Relaxed structures from a DFT study of these cases:
- MoF6 adsorbed on a full inhibitor layer of acetic acid (bound by AcOH → C2H3O2* + ½ H2; 7.4 per nm²) on bare W(110)
- the reaction [C2H3O2]* + MoF6 → F* + [C2H3O2]MoF5* at a full inhibitor layer of acetic acid (bound by AcOH → C2H3O2* + ½ H2; 7.4 per nm²) on bare W(110)
- the reaction MoF6 → MoF5* + F* at a full inhibitor layer of acetic acid (bound by AcOH → C2H3O2* + ½ H2; 7.4 per nm²) on bare W(110)
- MoF6 adsorbed on a full inhibitor layer of acetic acid (bound by AcOH → C2H3O2* + ½ H2; 7.4 per nm²), less one molecule per cell, on bare W(110)
- the reaction MoF6 → MoF5* + F* at a full inhibitor layer of acetic acid (bound by AcOH → C2H3O2* + ½ H2; 7.4 per nm²), less one molecule per cell, on bare W(110)
- the reaction [C2H3O2]* + MoF6 → F* + [C2H3O2]MoF5* at a full inhibitor layer of acetic acid (bound by AcOH → C2H3O2* + ½ H2; 7.4 per nm²), less one molecule per cell, on bare W(110)

They can include metastable forms and reference structures, such as a clean host or a free molecule. Learned potentials proposed many of the starting structures, and made any amorphous part.

A slab (C22F6H33MoO22W84), relaxed in r2SCAN+rVV10 with the first 42 atoms held:
168
Lattice="12.9382 0 0 -5.9863 11.47 0 0 0 27.5" pbc="T T F"
W 3.862 0.273 6
W 11.586 0.819 6
W 6.373 1.365 6
W 1.159 1.912 6
W 8.883 2.458 6
W 3.669 3.004 6
W -1.545 3.55 6
W 6.179 4.096 6
W 0.965 4.643 6
W 8.69 5.189 6
W 3.476 5.735 6
W -1.738 6.281 6
W 5.986 6.827 6
W 0.772 7.374 6
W 8.497 7.92 6
W 3.283 8.466 6
W -1.931 9.012 6
W 5.793 9.558 6
W 0.579 10.104 6
W -4.635 10.651 6
W 3.09 11.197 6
W 0 0 8.235
W 7.724 0.546 8.235
W 2.51 1.092 8.235
W 10.235 1.639 8.235
W 5.021 2.185 8.235
W -0.193 2.731 8.235
W 7.531 3.277 8.235
W 2.317 3.823 8.235
W 10.042 4.37 8.235
W 4.828 4.916 8.235
W -0.386 5.462 8.235
W 7.338 6.008 8.235
W 2.124 6.554 8.235
W -3.09 7.101 8.235
W 4.635 7.647 8.235
W -0.579 8.193 8.235
W 7.145 8.739 8.235
W 1.931 9.285 8.235
W -3.283 9.832 8.235
W 4.441 10.378 8.235
W -0.772 10.924 8.235
W 11.59 0.812 10.448
W -1.554 3.553 10.44
W 3.085 11.19 10.449
W 3.869 0.266 10.485
W 6.364 1.356 10.482
W 1.162 1.915 10.453
W 8.88 2.451 10.455
W 3.673 3.01 10.46
W 6.171 4.092 10.471
W 0.973 4.639 10.451
W 8.681 5.196 10.452
W 3.483 5.731 10.459
W -1.734 6.29 10.45
W 5.977 6.823 10.47
W 0.773 7.379 10.477
W 8.502 7.923 10.461
W 3.277 8.465 10.464
W -1.923 9.021 10.472
W 5.798 9.559 10.468
W 0.574 10.115 10.487
W -4.621 10.651 10.464
W 12.91 0.022 12.648
W 10.222 1.67 12.635
W -0.206 2.728 12.628
W 7.514 3.285 12.647
W 10.036 4.374 12.635
W -0.397 5.456 12.62
W 7.762 0.514 12.736
W 2.526 1.099 12.663
W 5.016 2.158 12.679
W 2.293 3.835 12.675
W 7.356 5.984 12.656
W 2.138 6.546 12.664
W -3.1 7.125 12.658
W 4.658 7.652 12.669
W -0.577 8.171 12.705
W 7.142 8.762 12.663
W 1.968 9.262 12.687
W -3.306 9.85 12.697
W 4.438 10.393 12.659
W 4.807 4.925 12.774
W -0.73 10.878 12.789
F 7.855 0.549 14.627
O 12.66 0.021 14.708
O 2.41 0.904 14.72
O 10.192 1.955 14.693
O 5.286 2.213 14.718
O -0.085 2.833 14.684
O 7.303 3.146 14.681
O 1.96 3.688 14.713
O 9.961 4.161 14.694
O 4.796 4.964 14.717
O -0.424 5.567 14.664
O 7.641 6.064 14.689
O 2.221 6.773 14.721
O -3.284 6.988 14.712
O 4.87 7.841 14.74
O 6.924 8.68 14.722
O 2.023 8.989 14.728
O 4.614 10.666 14.712
O -0.614 7.771 14.777
O -3.477 10.156 14.755
O -0.53 10.816 14.868
C 6.324 2.636 15.314
C 10.004 3.048 15.304
C 0.927 3.266 15.31
C 8.637 6.52 15.317
C -0.608 6.629 15.328
C 2.209 7.889 15.333
C 5.881 8.306 15.349
C 5.587 11.218 15.309
C -3.633 11.268 15.339
C 4.866 5.021 16.031
H -2.085 9.219 16.124
C -0.377 10.519 16.087
H 3.652 3.297 16.351
H 2.873 4.837 16.623
O 5.735 5.63 16.622
C 11.439 0.123 16.744
H 11.656 1.186 16.824
C 6.44 2.514 16.778
C 9.807 3.052 16.781
C 0.866 3.273 16.803
C 3.799 4.288 16.773
C -0.831 6.446 16.795
C 8.642 6.542 16.806
C 2.41 7.912 16.798
C 5.842 8.472 16.829
C -1.336 9.622 16.791
O 0.593 10.966 16.805
C -3.922 11.329 16.802
H 1.17 0.462 16.94
H 7.306 1.891 16.964
H 9.018 3.756 17.032
H -1.077 5.403 16.977
H -0.068 2.834 17.139
H -1.638 7.079 17.145
H 8.868 7.556 17.143
H 3.096 8.712 17.051
H 5.031 9.144 17.099
H 4.449 11.387 17.107
H 5.564 2.05 17.22
H 9.544 2.066 17.152
H 1.704 2.722 17.225
H 6.628 3.485 17.233
H 0.934 4.295 17.176
H 9.442 5.898 17.168
H 7.688 6.208 17.198
H 2.78 6.957 17.163
H -0.754 8.832 17.245
H 6.786 8.877 17.185
H -4.07 10.337 17.22
H 2.883 0.359 17.326
H 10.721 3.387 17.279
H 5.644 7.513 17.3
H 1.48 8.168 17.305
H 0.064 6.7 17.367
H 6.178 11.065 17.36
H -1.773 10.165 17.627
H 4.053 4.249 17.83
F 2.831 10.382 18.401
F 7.86 1.198 18.802
Mo 1.087 10.968 18.801
F 0.509 9.176 18.925
F 5.341 0.186 19.045
F 1.311 10.889 20.643

A slab (C22F6H33MoO22W84, net moment 1.3 μB), relaxed in r2SCAN+rVV10 with the first 42 atoms held:
168
Lattice="12.9382 0 0 -5.9863 11.47 0 0 0 27.5" pbc="T T F"
W 3.862 0.273 6
W 11.586 0.819 6
W 6.373 1.365 6
W 1.159 1.912 6
W 8.883 2.458 6
W 3.669 3.004 6
W -1.545 3.55 6
W 6.179 4.096 6
W 0.965 4.643 6
W 8.69 5.189 6
W 3.476 5.735 6
W -1.738 6.281 6
W 5.986 6.827 6
W 0.772 7.374 6
W 8.497 7.92 6
W 3.283 8.466 6
W -1.931 9.012 6
W 5.793 9.558 6
W 0.579 10.104 6
W -4.635 10.651 6
W 3.09 11.197 6
W 0 0 8.235
W 7.724 0.546 8.235
W 2.51 1.092 8.235
W 10.235 1.639 8.235
W 5.021 2.185 8.235
W -0.193 2.731 8.235
W 7.531 3.277 8.235
W 2.317 3.823 8.235
W 10.042 4.37 8.235
W 4.828 4.916 8.235
W -0.386 5.462 8.235
W 7.338 6.008 8.235
W 2.124 6.554 8.235
W -3.09 7.101 8.235
W 4.635 7.647 8.235
W -0.579 8.193 8.235
W 7.145 8.739 8.235
W 1.931 9.285 8.235
W -3.283 9.832 8.235
W 4.441 10.378 8.235
W -0.772 10.924 8.235
W 11.59 0.812 10.448
W -1.555 3.553 10.44
W -1.733 6.291 10.45
W 3.085 11.189 10.449
W 3.869 0.266 10.484
W 6.363 1.355 10.483
W 1.162 1.915 10.452
W 8.879 2.451 10.456
W 3.673 3.009 10.461
W 6.171 4.091 10.471
W 0.973 4.639 10.451
W 8.68 5.196 10.452
W 3.483 5.731 10.458
W 5.977 6.823 10.47
W 0.773 7.378 10.476
W 8.501 7.924 10.461
W 3.278 8.465 10.464
W -1.922 9.022 10.471
W 5.799 9.559 10.468
W 0.575 10.115 10.486
W -4.621 10.652 10.464
W 12.912 0.023 12.648
W 10.222 1.67 12.636
W -0.206 2.729 12.627
W 10.036 4.376 12.633
W -0.398 5.457 12.623
W 7.765 0.512 12.736
W 2.527 1.098 12.664
W 5.017 2.157 12.682
W 7.515 3.285 12.65
W 2.293 3.834 12.675
W 7.355 5.984 12.655
W 2.137 6.544 12.662
W -3.102 7.125 12.658
W 4.658 7.653 12.669
W -0.577 8.172 12.702
W 7.142 8.763 12.665
W 1.97 9.26 12.689
W -3.305 9.85 12.695
W 4.439 10.394 12.66
W 4.806 4.924 12.774
W -0.727 10.878 12.803
F 7.863 0.549 14.621
O 12.665 0.025 14.705
O 2.414 0.897 14.718
O 10.196 1.963 14.69
O 5.29 2.215 14.721
O -0.087 2.838 14.682
O 7.307 3.144 14.683
O 1.961 3.686 14.712
O 9.963 4.168 14.687
O 4.792 4.966 14.713
O -0.427 5.577 14.666
O 7.637 6.064 14.687
O 2.216 6.764 14.714
O -3.29 6.99 14.71
O 4.865 7.848 14.737
O 6.92 8.682 14.722
O 2.023 8.979 14.727
O 4.618 10.676 14.711
O -0.623 7.78 14.77
O -3.469 10.149 14.754
O -0.552 10.825 14.845
C 6.326 2.641 15.32
C 10.008 3.057 15.301
C 0.926 3.268 15.31
C 8.632 6.523 15.316
C -0.619 6.641 15.327
C 2.202 7.877 15.331
C 5.874 8.314 15.348
C 5.592 11.227 15.308
C -3.624 11.261 15.339
C 4.854 5.038 16.029
C -0.333 10.551 16.076
H -2.049 9.254 16.168
H 3.656 3.306 16.358
H 2.863 4.841 16.618
O 5.715 5.664 16.614
C 11.446 0.142 16.74
O 0.646 11.019 16.725
H 11.668 1.204 16.812
C 6.427 2.548 16.788
C 9.822 3.068 16.778
C 0.862 3.281 16.803
C 3.793 4.301 16.773
C -0.846 6.468 16.794
C 8.633 6.551 16.805
C 2.395 7.887 16.796
C 5.829 8.495 16.826
C -1.282 9.665 16.811
C -3.905 11.324 16.802
H 1.179 0.445 16.944
H 7.297 1.942 17.012
H 9.024 3.765 17.028
H -1.116 5.432 16.98
H -0.072 2.841 17.138
H -1.636 7.124 17.141
H 8.855 7.568 17.137
H 3.1 8.667 17.057
H 5.018 9.172 17.086
H 4.458 11.412 17.109
H 5.55 2.083 17.228
H 9.572 2.086 17.163
H 1.7 2.733 17.229
H 6.595 3.533 17.222
H 0.926 4.305 17.171
H 9.435 5.912 17.174
H 7.679 6.217 17.196
H 2.738 6.922 17.158
H 6.772 8.9 17.182
H -4.035 10.333 17.227
H 2.895 0.369 17.318
H 10.733 3.423 17.266
H 5.626 7.542 17.307
H 1.473 8.17 17.304
H -0.692 8.884 17.27
H 0.055 6.703 17.364
H 6.186 11.085 17.357
H -1.698 10.225 17.647
H 4.046 4.271 17.83
F 2.919 10.336 18.323
F 8.072 1.203 18.697
Mo 1.217 10.992 18.793
F 0.588 9.204 18.945
F 5.489 0.235 19.043
F 1.51 10.971 20.636

A slab (C20F6H30MoO20W84), relaxed in r2SCAN+rVV10 with the first 42 atoms held:
161
Lattice="12.9382 0 0 -5.9863 11.47 0 0 0 27.5" pbc="T T F"
W 3.862 0.273 6
W 11.586 0.819 6
W 6.373 1.365 6
W 1.159 1.912 6
W 8.883 2.458 6
W 3.669 3.004 6
W -1.545 3.55 6
W 6.179 4.096 6
W 0.965 4.643 6
W 8.69 5.189 6
W 3.476 5.735 6
W -1.738 6.281 6
W 5.986 6.827 6
W 0.772 7.374 6
W 8.497 7.92 6
W 3.283 8.466 6
W -1.931 9.012 6
W 5.793 9.558 6
W 0.579 10.104 6
W -4.635 10.651 6
W 3.09 11.197 6
W 0 0 8.235
W 7.724 0.546 8.235
W 2.51 1.092 8.235
W 10.235 1.639 8.235
W 5.021 2.185 8.235
W -0.193 2.731 8.235
W 7.531 3.277 8.235
W 2.317 3.823 8.235
W 10.042 4.37 8.235
W 4.828 4.916 8.235
W -0.386 5.462 8.235
W 7.338 6.008 8.235
W 2.124 6.554 8.235
W -3.09 7.101 8.235
W 4.635 7.647 8.235
W -0.579 8.193 8.235
W 7.145 8.739 8.235
W 1.931 9.285 8.235
W -3.283 9.832 8.235
W 4.441 10.378 8.235
W -0.772 10.924 8.235
W 3.858 0.273 10.467
W 11.592 0.816 10.47
W 6.375 1.364 10.484
W 1.155 1.919 10.47
W 8.888 2.456 10.466
W 3.67 3.005 10.458
W -1.552 3.548 10.466
W 6.18 4.088 10.466
W 0.967 4.639 10.466
W 8.683 5.189 10.462
W 3.478 5.734 10.466
W -1.736 6.284 10.463
W 5.974 6.811 10.45
W 0.771 7.369 10.479
W 8.495 7.922 10.457
W 3.278 8.464 10.463
W -1.928 9.015 10.452
W 5.799 9.561 10.463
W 0.578 10.109 10.464
W -4.62 10.671 10.454
W 3.093 11.193 10.457
W 7.154 8.749 12.534
W 12.93 0.001 12.682
W 7.736 0.532 12.689
W 2.527 1.079 12.68
W 10.219 1.647 12.677
W 5.012 2.199 12.687
W -0.18 2.724 12.681
W 7.511 3.294 12.676
W 2.316 3.838 12.686
W 10.035 4.358 12.673
W 4.812 4.936 12.681
W -0.415 5.466 12.669
W 7.344 6.011 12.661
W 2.116 6.549 12.676
W -3.109 7.116 12.655
W 4.677 7.653 12.665
W -0.591 8.191 12.686
W 1.958 9.267 12.668
W -3.293 9.832 12.69
W 4.449 10.366 12.684
W -0.756 10.899 12.665
O 2.512 0.825 14.737
O 10.243 1.899 14.741
O 7.296 3.218 14.736
O 2.107 3.705 14.738
O 9.989 4.111 14.744
O 4.89 5.227 14.738
O -0.471 5.68 14.723
O 7.533 6.307 14.742
O -3.298 7.007 14.721
O -0.666 7.894 14.746
O 1.969 9.028 14.723
O -3.29 10.078 14.745
O 4.628 10.502 14.743
O -0.551 10.97 14.709
O 7.497 0.331 14.755
O 5.232 2.386 14.755
O 0.048 2.856 14.751
O 2.141 6.811 14.753
O 4.793 7.454 14.754
O 6.723 11.255 14.763
C 10.099 3.002 15.349
C 8.574 6.725 15.341
C -0.657 6.773 15.342
C 2.099 7.933 15.348
C 0.498 11.306 15.341
C 6.248 2.854 15.352
C 1.089 3.267 15.351
C 4.886 6.337 15.351
C 5.659 10.897 15.359
C -3.357 11.19 15.354
C 6.246 2.976 16.839
C 10.081 2.99 16.84
C 1.109 3.242 16.842
C 5.013 6.308 16.837
C -0.875 6.708 16.814
C 8.518 6.948 16.815
C 2.214 7.992 16.832
C 0.496 11.095 16.812
C -3.314 11.195 16.84
C 5.64 10.907 16.852
H -1.655 5.973 17.015
H 0.145 10.086 17.023
H 6.629 3.956 17.117
H 5.991 5.905 17.093
H 7.641 7.552 17.052
H 3.031 8.667 17.091
H 12.088 0.35 17.227
H 3.062 0.671 17.21
H 9.693 2.04 17.205
H 0.757 2.275 17.201
H 5.248 2.829 17.246
H 11.106 3.103 17.204
H 2.113 3.433 17.212
H 9.49 3.819 17.224
H 0.431 4.009 17.222
H -3.531 7.454 17.176
H -1.158 7.673 17.222
H 6.227 10.063 17.228
H -2.718 10.365 17.211
H 4.62 10.821 17.219
H -4.33 11.068 17.225
H 1.484 11.245 17.241
H 5.762 0.288 17.292
H 6.925 2.237 17.266
H 4.264 5.637 17.259
H 8.402 5.994 17.337
H 0.033 6.364 17.313
H 2.389 7.008 17.253
H 4.913 7.301 17.263
H 1.311 8.41 17.273
F -2.542 8.737 18.824
F 0.067 8.874 19.076
F -1.401 11.038 19.377
Mo -1.384 9.347 20.196
F -1.367 7.631 20.902
F -2.853 9.817 21.222
F -0.196 9.96 21.476

A slab (C20F6H30MoO20W84), relaxed in r2SCAN+rVV10 with the first 42 atoms held:
161
Lattice="12.9382 0 0 -5.9863 11.47 0 0 0 27.5" pbc="T T F"
W 3.862 0.273 6
W 11.586 0.819 6
W 6.373 1.365 6
W 1.159 1.912 6
W 8.883 2.458 6
W 3.669 3.004 6
W -1.545 3.55 6
W 6.179 4.096 6
W 0.965 4.643 6
W 8.69 5.189 6
W 3.476 5.735 6
W -1.738 6.281 6
W 5.986 6.827 6
W 0.772 7.374 6
W 8.497 7.92 6
W 3.283 8.466 6
W -1.931 9.012 6
W 5.793 9.558 6
W 0.579 10.104 6
W -4.635 10.651 6
W 3.09 11.197 6
W 0 0 8.235
W 7.724 0.546 8.235
W 2.51 1.092 8.235
W 10.235 1.639 8.235
W 5.021 2.185 8.235
W -0.193 2.731 8.235
W 7.531 3.277 8.235
W 2.317 3.823 8.235
W 10.042 4.37 8.235
W 4.828 4.916 8.235
W -0.386 5.462 8.235
W 7.338 6.008 8.235
W 2.124 6.554 8.235
W -3.09 7.101 8.235
W 4.635 7.647 8.235
W -0.579 8.193 8.235
W 7.145 8.739 8.235
W 1.931 9.285 8.235
W -3.283 9.832 8.235
W 4.441 10.378 8.235
W -0.772 10.924 8.235
W 3.856 0.273 10.469
W 11.592 0.815 10.47
W 6.374 1.365 10.484
W 1.157 1.919 10.472
W 8.887 2.456 10.463
W 3.67 3.005 10.46
W -1.551 3.549 10.465
W 6.18 4.088 10.467
W 0.967 4.639 10.468
W 8.684 5.191 10.461
W 3.477 5.735 10.469
W -1.735 6.284 10.463
W 5.973 6.812 10.451
W 0.772 7.369 10.479
W 8.494 7.923 10.459
W 3.278 8.464 10.46
W -1.929 9.015 10.45
W 5.8 9.561 10.463
W 0.577 10.109 10.462
W -4.621 10.671 10.457
W 3.091 11.194 10.452
W 7.156 8.748 12.542
W 12.925 0 12.693
W 7.734 0.535 12.685
W 2.526 1.078 12.686
W 10.216 1.644 12.67
W 5.014 2.2 12.69
W -0.179 2.726 12.677
W 7.515 3.291 12.673
W 2.317 3.838 12.692
W 10.041 4.354 12.666
W 4.813 4.936 12.685
W -0.411 5.471 12.673
W 7.349 6.01 12.663
W 2.117 6.552 12.681
W -3.107 7.117 12.661
W 4.678 7.651 12.665
W -0.592 8.194 12.68
W 1.955 9.27 12.66
W -3.292 9.828 12.691
W 4.445 10.362 12.674
W -0.758 10.902 12.662
O 2.5 0.808 14.746
O 10.275 1.889 14.737
O 0.04 2.86 14.745
O 7.31 3.223 14.732
O 2.104 3.695 14.746
O 10.035 4.1 14.735
O 4.897 5.232 14.736
O -0.463 5.703 14.738
O 7.567 6.218 14.738
O -3.273 6.941 14.715
O 4.803 7.456 14.746
O -0.657 7.92 14.742
O 1.974 9.048 14.716
O -3.281 10.064 14.742
O 4.594 10.503 14.706
O -0.553 10.97 14.711
O 7.496 0.336 14.762
O 5.244 2.394 14.76
O 2.154 6.832 14.767
O 6.677 11.278 14.773
C 10.194 2.999 15.342
C 8.643 6.526 15.341
C -0.631 6.804 15.345
C 2.125 7.962 15.348
C 0.495 11.311 15.339
C 6.259 2.871 15.351
C 1.082 3.258 15.353
C 4.892 6.343 15.352
C 5.596 10.941 15.351
C -3.367 11.169 15.359
C 6.258 3.017 16.836
C 10.28 3.013 16.832
C 1.093 3.219 16.844
C 4.996 6.318 16.837
C 8.739 6.359 16.812
C -0.782 6.771 16.829
C 2.292 8.053 16.828
C 5.444 11.031 16.824
C 0.485 11.105 16.816
C -3.351 11.168 16.845
H 10.476 0.041 17.039
H 9.256 5.418 17.001
H 3.168 8.67 17.04
H 0.096 10.108 17.019
H 6.708 3.971 17.105
H 5.928 5.838 17.119
H -1.507 6.006 17.098
H 3.147 0.585 17.216
H 10.762 2.112 17.199
H 0.664 2.281 17.196
H 5.25 2.945 17.237
H 2.106 3.337 17.219
H 10.835 3.888 17.165
H 0.471 4.033 17.224
H 4.19 5.707 17.247
H -1.112 7.735 17.21
H 5.399 10.024 17.238
H -2.894 10.258 17.228
H -4.38 11.193 17.211
H 1.478 11.225 17.243
H 12.253 0.088 17.298
H 5.776 0.335 17.281
H 6.881 2.237 17.277
H 9.272 3.07 17.251
H 7.764 6.324 17.277
H 0.168 6.499 17.291
H 2.414 7.074 17.279
H -3.624 7.168 17.255
H 4.979 7.315 17.265
H 1.435 8.556 17.269
F 7.302 8.775 17.459
F -3.765 8.617 19.284
F 5.431 8.952 19.28
F -5.466 10.67 19.289
F 7.113 6.929 19.367
Mo 7.306 8.799 19.356
F 7.305 8.842 21.206

A slab (C20H30O20W84), relaxed in r2SCAN+rVV10 with the first 42 atoms held:
154
Lattice="12.9382 0 0 -5.9863 11.47 0 0 0 25" pbc="T T F"
W 3.862 0.273 6
W 11.586 0.819 6
W 6.373 1.365 6
W 1.159 1.912 6
W 8.883 2.458 6
W 3.669 3.004 6
W -1.545 3.55 6
W 6.179 4.096 6
W 0.965 4.643 6
W 8.69 5.189 6
W 3.476 5.735 6
W -1.738 6.281 6
W 5.986 6.827 6
W 0.772 7.374 6
W 8.497 7.92 6
W 3.283 8.466 6
W -1.931 9.012 6
W 5.793 9.558 6
W 0.579 10.104 6
W -4.635 10.651 6
W 3.09 11.197 6
W 0 0 8.235
W 7.724 0.546 8.235
W 2.51 1.092 8.235
W 10.235 1.639 8.235
W 5.021 2.185 8.235
W -0.193 2.731 8.235
W 7.531 3.277 8.235
W 2.317 3.823 8.235
W 10.042 4.37 8.235
W 4.828 4.916 8.235
W -0.386 5.462 8.235
W 7.338 6.008 8.235
W 2.124 6.554 8.235
W -3.09 7.101 8.235
W 4.635 7.647 8.235
W -0.579 8.193 8.235
W 7.145 8.739 8.235
W 1.931 9.285 8.235
W -3.283 9.832 8.235
W 4.441 10.378 8.235
W -0.772 10.924 8.235
W 3.859 0.273 10.469
W 11.592 0.817 10.47
W 6.377 1.363 10.485
W 1.156 1.919 10.472
W 8.888 2.456 10.467
W 3.671 3.005 10.459
W -1.553 3.549 10.467
W 6.18 4.088 10.467
W 0.965 4.639 10.467
W 8.683 5.189 10.462
W 3.477 5.734 10.467
W -1.737 6.283 10.464
W 5.973 6.812 10.451
W 0.771 7.37 10.48
W 8.495 7.923 10.458
W 3.278 8.465 10.464
W -1.929 9.015 10.454
W 5.798 9.562 10.463
W 0.579 10.108 10.466
W -4.62 10.671 10.454
W 3.094 11.193 10.458
W 7.153 8.75 12.536
W 12.93 -0.001 12.68
W 7.736 0.533 12.686
W 2.528 1.078 12.679
W 10.219 1.647 12.677
W 5.013 2.199 12.685
W -0.179 2.726 12.679
W 7.511 3.293 12.673
W 2.317 3.837 12.685
W 10.035 4.361 12.671
W 4.812 4.937 12.68
W -0.416 5.467 12.667
W 7.344 6.012 12.657
W 2.114 6.55 12.672
W -3.111 7.113 12.656
W 4.676 7.654 12.663
W -0.592 8.191 12.682
W 1.958 9.268 12.667
W -3.293 9.831 12.686
W 4.449 10.367 12.684
W -0.755 10.9 12.664
O 7.299 3.225 14.745
O 2.11 3.706 14.75
O 4.882 5.226 14.75
O -0.475 5.681 14.74
O -3.302 7.014 14.737
O 1.967 9.028 14.739
O -0.552 10.966 14.729
O 7.5 0.337 14.773
O 2.521 0.823 14.756
O 10.24 1.9 14.751
O 5.233 2.384 14.768
O 0.047 2.854 14.763
O 9.99 4.117 14.755
O 7.526 6.305 14.758
O 2.136 6.804 14.765
O 4.788 7.457 14.766
O -0.668 7.903 14.765
O -3.292 10.068 14.765
O 4.627 10.507 14.755
O 6.726 11.264 14.777
C 8.565 6.733 15.342
C -0.661 6.777 15.344
C 2.09 7.929 15.349
C 0.499 11.313 15.345
C 6.25 2.858 15.353
C 10.098 3.006 15.35
C 1.09 3.266 15.352
C 4.876 6.338 15.353
C 5.658 10.908 15.362
C -3.353 11.184 15.358
C 6.25 2.993 16.843
C 10.078 2.999 16.846
C 1.111 3.24 16.848
C 5.002 6.309 16.844
C -0.894 6.704 16.822
C 8.497 6.981 16.819
C 2.195 7.985 16.841
C 0.497 11.112 16.827
C 5.633 10.934 16.86
C -3.312 11.19 16.853
H -1.706 5.999 17.006
H 7.613 7.582 17.04
H 0.128 10.108 17.034
H 6.575 3.999 17.105
H 6.001 5.957 17.097
H 3.013 8.657 17.106
H 12.05 0.399 17.22
H 3.031 0.681 17.218
H 9.79 2.015 17.214
H 0.721 2.287 17.207
H 11.082 3.23 17.211
H 2.124 3.398 17.213
H 9.392 3.76 17.216
H 0.464 4.035 17.226
H -3.552 7.502 17.158
H -1.149 7.683 17.224
H 6.242 10.112 17.248
H -2.675 10.381 17.208
H 4.612 10.827 17.219
H -4.324 11.025 17.235
H 1.493 11.246 17.244
H 5.785 0.34 17.292
H 6.975 2.299 17.272
H 5.26 2.801 17.253
H 4.287 5.6 17.262
H -0.003 6.322 17.323
H 2.364 6.998 17.261
H 4.857 7.297 17.271
H 1.281 8.406 17.259
H 8.397 6.035 17.358

A slab (C20F6H30MoO20W84, net moment 1 μB), relaxed in r2SCAN+rVV10 with the first 42 atoms held:
161
Lattice="12.9382 0 0 -5.9863 11.47 0 0 0 27.5" pbc="T T F"
W 3.862 0.273 6
W 11.586 0.819 6
W 6.373 1.365 6
W 1.159 1.912 6
W 8.883 2.458 6
W 3.669 3.004 6
W -1.545 3.55 6
W 6.179 4.096 6
W 0.965 4.643 6
W 8.69 5.189 6
W 3.476 5.735 6
W -1.738 6.281 6
W 5.986 6.827 6
W 0.772 7.374 6
W 8.497 7.92 6
W 3.283 8.466 6
W -1.931 9.012 6
W 5.793 9.558 6
W 0.579 10.104 6
W -4.635 10.651 6
W 3.09 11.197 6
W 0 0 8.235
W 7.724 0.546 8.235
W 2.51 1.092 8.235
W 10.235 1.639 8.235
W 5.021 2.185 8.235
W -0.193 2.731 8.235
W 7.531 3.277 8.235
W 2.317 3.823 8.235
W 10.042 4.37 8.235
W 4.828 4.916 8.235
W -0.386 5.462 8.235
W 7.338 6.008 8.235
W 2.124 6.554 8.235
W -3.09 7.101 8.235
W 4.635 7.647 8.235
W -0.579 8.193 8.235
W 7.145 8.739 8.235
W 1.931 9.285 8.235
W -3.283 9.832 8.235
W 4.441 10.378 8.235
W -0.772 10.924 8.235
W -1.929 9.014 10.45
W 3.856 0.274 10.469
W 11.592 0.815 10.469
W 6.374 1.365 10.483
W 1.157 1.918 10.472
W 8.887 2.456 10.462
W 3.67 3.005 10.459
W -1.551 3.549 10.465
W 6.18 4.088 10.466
W 0.968 4.639 10.468
W 8.684 5.191 10.461
W 3.478 5.734 10.469
W -1.734 6.284 10.463
W 5.973 6.812 10.451
W 0.772 7.369 10.479
W 8.494 7.923 10.459
W 3.278 8.464 10.46
W 5.8 9.561 10.463
W 0.577 10.11 10.462
W -4.621 10.671 10.456
W 3.091 11.194 10.451
W 7.157 8.749 12.543
W 12.924 0 12.694
W 7.734 0.536 12.685
W 2.525 1.077 12.687
W 10.216 1.644 12.669
W 5.013 2.201 12.691
W -0.178 2.726 12.677
W 7.515 3.29 12.674
W 2.317 3.838 12.693
W 10.041 4.353 12.666
W 4.814 4.937 12.687
W -0.411 5.471 12.674
W 7.349 6.01 12.663
W 2.117 6.552 12.682
W -3.107 7.117 12.661
W 4.678 7.651 12.666
W -0.592 8.194 12.681
W 1.954 9.269 12.66
W -3.291 9.828 12.692
W 4.444 10.363 12.674
W -0.758 10.903 12.661
O 2.498 0.808 14.742
O 10.275 1.888 14.733
O 0.04 2.86 14.743
O 7.309 3.223 14.731
O 2.103 3.694 14.744
O 10.037 4.098 14.732
O 4.898 5.235 14.734
O -0.462 5.703 14.736
O 7.567 6.22 14.732
O -3.273 6.937 14.71
O 4.803 7.457 14.741
O -0.658 7.919 14.74
O 1.973 9.049 14.715
O -3.282 10.065 14.738
O 4.594 10.507 14.701
O -0.554 10.972 14.709
O 7.494 0.337 14.758
O 5.243 2.398 14.759
O 2.155 6.833 14.765
O 6.677 11.277 14.768
C 10.197 2.997 15.341
C 8.644 6.521 15.339
C -0.631 6.804 15.345
C 2.125 7.963 15.348
C 5.595 10.945 15.35
C 0.494 11.313 15.338
C 6.258 2.874 15.352
C 1.082 3.256 15.353
C 4.893 6.346 15.352
C -3.368 11.169 15.358
C 6.257 3.02 16.836
C 10.287 3.009 16.83
C 1.094 3.213 16.842
C 4.996 6.324 16.835
C 8.739 6.347 16.806
C -0.783 6.771 16.828
C 2.292 8.053 16.827
C 5.443 11.037 16.819
C 0.484 11.108 16.815
C -3.352 11.168 16.842
H 10.468 0.032 17.037
H 9.24 5.396 16.991
H 3.164 8.672 17.044
H 0.096 10.111 17.019
H 6.7 3.977 17.106
H 5.93 5.849 17.122
H -1.516 6.013 17.095
H 3.129 0.594 17.215
H 10.78 2.114 17.193
H 0.675 2.27 17.193
H 5.249 2.941 17.237
H 2.106 3.34 17.218
H 10.829 3.89 17.165
H 0.464 4.019 17.225
H 4.194 5.709 17.247
H -1.106 7.736 17.212
H 5.411 10.03 17.234
H -2.884 10.265 17.227
H -4.38 11.173 17.212
H 1.476 11.232 17.243
H 12.247 0.099 17.297
H 5.772 0.337 17.278
H 6.885 2.244 17.277
H 9.279 3.051 17.251
H 7.767 6.328 17.277
H 0.163 6.487 17.29
H -3.612 7.145 17.253
H 2.416 7.074 17.277
H 4.978 7.32 17.265
H 1.431 8.551 17.268
F 7.298 8.756 17.376
F -3.773 8.636 19.128
F 5.405 8.943 19.176
F -5.439 10.702 19.205
F 7.111 6.916 19.288
Mo 7.294 8.81 19.275
F 7.191 8.889 21.109
